Relaxed point defects in YZr2N3 (I4/mmm)

Each is one defect in a periodic cell, named by the atoms that it adds and removes. Nearby atoms may have rearranged, and its site needn't be the most stable one. Unless it was free, the lattice is the bulk crystal's, which may come from another functional.

Cd in place of one Y atom (CdN27Y8Zr18), relaxed in r2SCAN:
54
Lattice="-4.9699 -4.9699 -6.9984 -4.9699 4.9699 -6.9984 4.9699 4.9699 -6.9984" pbc="T T T"
Zr -6.615 3.323 -18.643
Zr -3.316 3.323 -18.642
Zr -3.315 6.622 -18.642
N -4.966 4.972 -18.536
N -6.627 3.311 -16.397
N -3.304 3.311 -16.397
N -3.304 6.634 -16.397
Zr -4.965 4.973 -16.313
Cd -9.934 0.003 -13.994
Y -6.648 0.003 -13.995
Y -3.282 0.003 -13.995
N -8.26 1.678 -13.996
N -4.965 1.654 -13.995
N -1.671 1.678 -13.996
Y -6.623 3.315 -13.995
Y -3.308 3.315 -13.995
N -4.966 4.972 -13.996
N -1.646 4.972 -13.995
Y -3.308 6.63 -13.995
N -1.67 8.267 -13.996
Zr -4.965 4.973 -11.677
Zr -4.965 -1.649 -11.645
N -6.634 0.002 -11.603
N -3.296 0.003 -11.603
Zr -4.966 1.654 -11.645
Zr -1.645 1.652 -11.644
N -6.627 3.311 -11.593
N -3.304 3.311 -11.593
N 0.004 3.304 -11.603
Zr -1.648 4.973 -11.646
Zr 1.656 4.972 -11.645
N -3.304 6.634 -11.592
N 0.005 6.642 -11.603
N -4.966 4.972 -9.454
N -4.965 -1.666 -9.39
N -4.965 1.672 -9.39
N -1.657 1.664 -9.399
N -1.664 4.972 -9.39
N 1.674 4.973 -9.39
Zr -6.619 0.003 -9.347
Zr -3.312 0.002 -9.347
Zr -6.614 3.323 -9.347
Zr -3.317 3.324 -9.348
Zr 0.005 3.319 -9.347
Zr -3.316 6.622 -9.348
Zr 0.004 6.626 -9.347
Y -4.965 -1.68 -6.997
N -3.314 0.003 -6.997
Y -4.965 1.686 -6.997
Y -1.653 1.66 -6.997
N -3.29 3.296 -6.997
N 0.004 3.322 -6.996
N -1.657 1.664 -4.595
Zr -1.644 1.651 -2.349

Cd in place of one Zr atom (CdN27Y9Zr17), relaxed in r2SCAN:
54
Lattice="-4.9699 -4.9699 -6.9984 -4.9699 4.9699 -6.9984 4.9699 4.9699 -6.9984" pbc="T T T"
Zr -3.318 3.318 -18.638
N -3.24 3.24 -16.414
N -4.97 1.667 -14.018
N -1.661 1.661 -13.972
Y -3.313 3.313 -14.011
N -1.667 4.97 -14.018
Zr -1.652 -1.652 -11.64
Zr -4.97 -1.646 -11.641
N -6.647 0 -11.601
N -3.293 0 -11.601
N 0 0 -11.65
Zr -4.97 1.646 -11.641
Zr -1.652 1.652 -11.64
Zr 1.652 1.652 -11.64
N -3.315 3.315 -11.608
N 0 3.293 -11.601
Zr -1.646 4.97 -11.641
Zr 1.646 4.97 -11.641
N 0 6.647 -11.601
N -4.97 -1.656 -9.391
N -1.73 -1.73 -9.415
Zr -6.593 0 -9.361
Zr -3.347 0 -9.361
N -4.97 1.656 -9.391
N -1.73 1.73 -9.415
N 1.73 1.73 -9.415
Zr 0 3.347 -9.361
N -1.656 4.97 -9.391
N 1.656 4.97 -9.391
Zr 0 6.593 -9.361
Cd 0 0 -9.271
Zr -3.341 3.341 -9.35
N -3.309 -3.309 -6.974
Y -4.97 -1.659 -6.999
Y -1.657 -1.657 -7.013
N -3.302 0 -7.019
Y -4.97 1.659 -6.999
Y -1.657 1.657 -7.013
Y 1.657 1.657 -7.013
N -3.309 3.309 -6.974
N 0 3.302 -7.019
N 3.309 3.309 -6.974
Y -1.659 4.97 -6.999
Y 1.659 4.97 -6.999
N 0 0 -6.851
N -1.655 -1.655 -4.61
Zr 0 0 -4.645
N -1.655 1.655 -4.61
N 1.655 1.655 -4.61
Zr -1.628 -1.628 -2.351
N 0 0 -2.408
Zr -1.628 1.628 -2.351
Zr 1.628 1.628 -2.351
Y 0 0 -0.02

Cd in place of one N atom (CdN26Y9Zr18), relaxed in r2SCAN:
54
Lattice="-4.9699 -4.9699 -6.9984 -4.9699 4.9699 -6.9984 4.9699 4.9699 -6.9984" pbc="T T T"
Zr -4.97 1.691 -16.357
N -3.288 3.288 -16.358
Zr -1.691 4.97 -16.357
Zr -1.666 1.666 -16.33
N -1.672 1.672 -14.061
Y -6.641 0 -13.978
Y -3.299 0 -13.978
N -4.97 1.649 -13.989
Y -3.306 3.306 -14.008
Y 0 3.299 -13.978
N -1.649 4.97 -13.989
Y 0 6.641 -13.978
Cd 0 0 -11.672
Zr -4.97 -1.621 -11.647
N -6.56 0 -11.598
N -3.379 0 -11.598
Zr -4.97 1.621 -11.647
Zr -1.83 1.83 -11.62
N -3.371 3.371 -11.6
N 0 3.379 -11.598
Zr -1.621 4.97 -11.647
Zr 1.621 4.97 -11.647
N 0 6.56 -11.598
N -1.681 -1.681 -9.359
N -4.97 -1.647 -9.393
Zr -3.279 0 -9.359
N -4.97 1.647 -9.393
N -1.681 1.681 -9.359
N 1.681 1.681 -9.359
Zr 0 3.279 -9.359
N -1.647 4.97 -9.393
N 1.647 4.97 -9.393
Zr -3.304 -3.304 -9.332
Zr -3.304 3.304 -9.332
Zr 3.304 3.304 -9.332
Zr 0 0 -9.12
N -3.298 -3.298 -7.063
N -3.298 3.298 -7.063
N 3.298 3.298 -7.063
Y -1.664 -1.664 -7.009
N -3.321 0 -6.991
Y -1.664 1.664 -7.009
Y 1.664 1.664 -7.009
N 0 3.321 -6.991
N 0 0 -6.946
Zr 0 0 -4.661
Zr -3.14 -3.14 -4.622
N -1.599 -1.599 -4.602
N -1.599 1.599 -4.602
N 1.599 1.599 -4.602
Zr -3.14 3.14 -4.622
Zr 3.14 3.14 -4.622
N 0 0 -2.45
Y 0 0 -0.236
